Relaxed crystal structures

CaSc4O6 (Cmcm), relaxed in r2SCAN+rVV10:
{"group": "Cmcm", "cell": {"a": 3.105, "b": 10.336, "c": 15.774}, "sites": [["Ca", "4c", 0, 0.1541, 0.25], ["Sc", "8f", 0, 0.099, 0.6346], ["Sc", "8f", 0, 0.3631, 0.5437], ["O", "4a", 0, 0, 0], ["O", "4c", 0, 0.8167, 0.25], ["O", "8f", 0, 0.2729, 0.0858], ["O", "8f", 0, 0.4623, 0.6588]]}

Ca2CuO3 (Immm), relaxed in r2SCAN+rVV10:
{"group": "Immm", "cell": {"a": 3.228, "b": 3.764, "c": 12.114}, "sites": [["Ca", "4i", 0, 0, 0.3504], ["Cu", "2a", 0, 0, 0], ["O", "2d", 0.5, 0, 0.5], ["O", "4i", 0, 0, 0.1605]]}

BiSc2O2 (I4/mmm), relaxed in r2SCAN+rVV10:
{"group": "I4/mmm", "cell": {"a": 3.647, "c": 12.71}, "sites": [["Bi", "2a", 0, 0, 0], ["Sc", "4e", 0, 0, 0.3274], ["O", "4d", 0, 0.5, 0.25]]}

Tl3Ca4O9 (C2/m), relaxed in r2SCAN+rVV10:
{"group": "C2/m", "cell": {"a": 11.104, "b": 3.34, "c": 12.177, "beta": 102.34}, "sites": [["Tl", "2a", 0, 0, 0], ["Tl", "4i", 0.1494, 0, 0.5627], ["Ca", "4i", 0.2387, 0, 0.8729], ["Ca", "4i", 0.4538, 0, 0.7163], ["O", "2d", 0, 0.5, 0.5], ["O", "4i", 0.0952, 0, 0.7147], ["O", "4i", 0.1236, 0, 0.1637], ["O", "4i", 0.1914, 0, 0.3985], ["O", "4i", 0.3765, 0, 0.0555]]}

Sc2MgO (R-3m), relaxed in r2SCAN+rVV10:
{"group": "R-3m", "cell": {"a": 3.221, "c": 22.861}, "sites": [["Sc", "6c", 0, 0, 0.2194], ["Mg", "3a", 0, 0, 0], ["O", "3b", 0, 0, 0.5]]}

Sc2MgO (P63/mmc), relaxed in r2SCAN+rVV10:
{"group": "P6_3/mmc", "cell": {"a": 3.226, "c": 15.318}, "sites": [["Sc", "4f", "1/3", "2/3", 0.0785], ["Mg", "2d", "1/3", "2/3", 0.75], ["O", "2a", 0, 0, 0]]}

Ca3Cu2O5 (Immm), relaxed in r2SCAN+rVV10:
{"group": "Immm", "cell": {"a": 3.194, "b": 3.793, "c": 19.758}, "sites": [["Ca", "2a", 0, 0, 0], ["Ca", "4i", 0, 0, 0.1881], ["Cu", "4i", 0, 0, 0.4024], ["O", "2c", 0.5, 0.5, 0], ["O", "4i", 0, 0, 0.3046], ["O", "4j", 0.5, 0, 0.0964]]}
